Relaxed structures: HfZn3Ga3

In HfZn3Ga3, a fraction x of the Ga atoms was replaced by Al. Every composition used one cell of 7 atoms with 3 of these sites, and the atoms and the lattice relaxed.

HfZn3Ga3 (R-3m), relaxed in OFR2 (VASP):
{"group": "R-3m", "cell": {"a": 5.467, "c": 14.068}, "sites": [["Ga", "9e", 0, 0.5, 0], ["Hf", "3a", 0, 0, 0], ["Zn", "9d", 0, 0.5, 0.5]]}

HfZn3Ga3 (R-3m), relaxed in HSEsol (our DFT code):
{"group": "R-3m", "cell": {"a": 5.487, "c": 14.16}, "sites": [["Ga", "9e", 0, 0.5, 0], ["Hf", "3a", 0, 0, 0], ["Zn", "9d", 0, 0.5, 0.5]]}

HfZn3AlGa2 (C2/m), relaxed in PBEsol (our DFT code):
{"group": "C2/m", "cell": {"a": 9.457, "b": 5.537, "c": 5.658, "beta": 124.38}, "sites": [["Al", "2b", 0, 0.5, 0], ["Ga", "4e", 0.25, 0.25, 0], ["Hf", "2a", 0, 0, 0], ["Zn", "2c", 0, 0, 0.5], ["Zn", "4f", 0.25, 0.25, 0.5]]}

HfZn3AlGa2 (C2/m), relaxed in OFR2 (VASP):
{"group": "C2/m", "cell": {"a": 9.432, "b": 5.529, "c": 5.654, "beta": 124.35}, "sites": [["Al", "2b", 0, 0.5, 0], ["Ga", "4e", 0.25, 0.25, 0], ["Hf", "2a", 0, 0, 0], ["Zn", "2c", 0, 0, 0.5], ["Zn", "4f", 0.25, 0.25, 0.5]]}

HfZn3AlGa2 (C2/m), relaxed in r2SCAN+SOC (our DFT code):
{"group": "C2/m", "cell": {"a": 9.487, "b": 5.554, "c": 5.693, "beta": 124.27}, "sites": [["Al", "2b", 0, 0.5, 0], ["Ga", "4e", 0.25, 0.25, 0], ["Hf", "2a", 0, 0, 0], ["Zn", "2c", 0, 0, 0.5], ["Zn", "4f", 0.25, 0.25, 0.5]]}

HfZn3AlGa2 (C2/m), relaxed in HSEsol (our DFT code):
{"group": "C2/m", "cell": {"a": 9.449, "b": 5.557, "c": 5.681, "beta": 124.19}, "sites": [["Al", "2b", 0, 0.5, 0], ["Ga", "4e", 0.25, 0.25, 0], ["Hf", "2a", 0, 0, 0], ["Zn", "2c", 0, 0, 0.5], ["Zn", "4f", 0.25, 0.25, 0.5]]}

HfZn3AlGa2 (C2/m), relaxed in HSE06 (our DFT code):
{"group": "C2/m", "cell": {"a": 9.545, "b": 5.607, "c": 5.757, "beta": 124.11}, "sites": [["Al", "2b", 0, 0.5, 0], ["Ga", "4e", 0.25, 0.25, 0], ["Hf", "2a", 0, 0, 0], ["Zn", "2c", 0, 0, 0.5], ["Zn", "4f", 0.25, 0.25, 0.5]]}

HfZn3Al2Ga (C2/m), relaxed in PBEsol (our DFT code):
{"group": "C2/m", "cell": {"a": 9.609, "b": 5.498, "c": 5.626, "beta": 124.3}, "sites": [["Al", "4e", 0.25, 0.25, 0], ["Ga", "2b", 0, 0.5, 0], ["Hf", "2a", 0, 0, 0], ["Zn", "2c", 0, 0, 0.5], ["Zn", "4f", 0.25, 0.25, 0.5]]}

HfZn3Al2Ga (C2/m), relaxed in r2SCAN+SOC (our DFT code):
{"group": "C2/m", "cell": {"a": 9.632, "b": 5.514, "c": 5.658, "beta": 124.17}, "sites": [["Al", "4e", 0.25, 0.25, 0], ["Ga", "2b", 0, 0.5, 0], ["Hf", "2a", 0, 0, 0], ["Zn", "2c", 0, 0, 0.5], ["Zn", "4f", 0.25, 0.25, 0.5]]}

HfZn3Al2Ga (C2/m), relaxed in HSEsol (our DFT code):
{"group": "C2/m", "cell": {"a": 9.638, "b": 5.489, "c": 5.659, "beta": 124.14}, "sites": [["Al", "4e", 0.25, 0.25, 0], ["Ga", "2b", 0, 0.5, 0], ["Hf", "2a", 0, 0, 0], ["Zn", "2c", 0, 0, 0.5], ["Zn", "4f", 0.25, 0.25, 0.5]]}

HfZn3Al2Ga (C2/m), relaxed in HSE06 (our DFT code):
{"group": "C2/m", "cell": {"a": 9.714, "b": 5.538, "c": 5.726, "beta": 123.95}, "sites": [["Al", "4e", 0.25, 0.25, 0], ["Ga", "2b", 0, 0.5, 0], ["Hf", "2a", 0, 0, 0], ["Zn", "2c", 0, 0, 0.5], ["Zn", "4f", 0.25, 0.25, 0.5]]}

HfZn3Al3 (R-3m), relaxed in PBEsol (our DFT code):
{"group": "R-3m", "cell": {"a": 5.555, "c": 13.863}, "sites": [["Al", "9e", 0, 0.5, 0], ["Hf", "3a", 0, 0, 0], ["Zn", "9d", 0, 0.5, 0.5]]}

HfZn3Al3 (R-3m), relaxed in r2SCAN+SOC (our DFT code):
{"group": "R-3m", "cell": {"a": 5.568, "c": 13.961}, "sites": [["Al", "9e", 0, 0.5, 0], ["Hf", "3a", 0, 0, 0], ["Zn", "9d", 0, 0.5, 0.5]]}

HfZn3Al3 (R-3m), relaxed in HSEsol (our DFT code):
{"group": "R-3m", "cell": {"a": 5.557, "c": 13.991}, "sites": [["Al", "9e", 0, 0.5, 0], ["Hf", "3a", 0, 0, 0], ["Zn", "9d", 0, 0.5, 0.5]]}

HfZn3Al3 (R-3m), relaxed in HSE06 (our DFT code):
{"group": "R-3m", "cell": {"a": 5.595, "c": 14.189}, "sites": [["Al", "9e", 0, 0.5, 0], ["Hf", "3a", 0, 0, 0], ["Zn", "9d", 0, 0.5, 0.5]]}
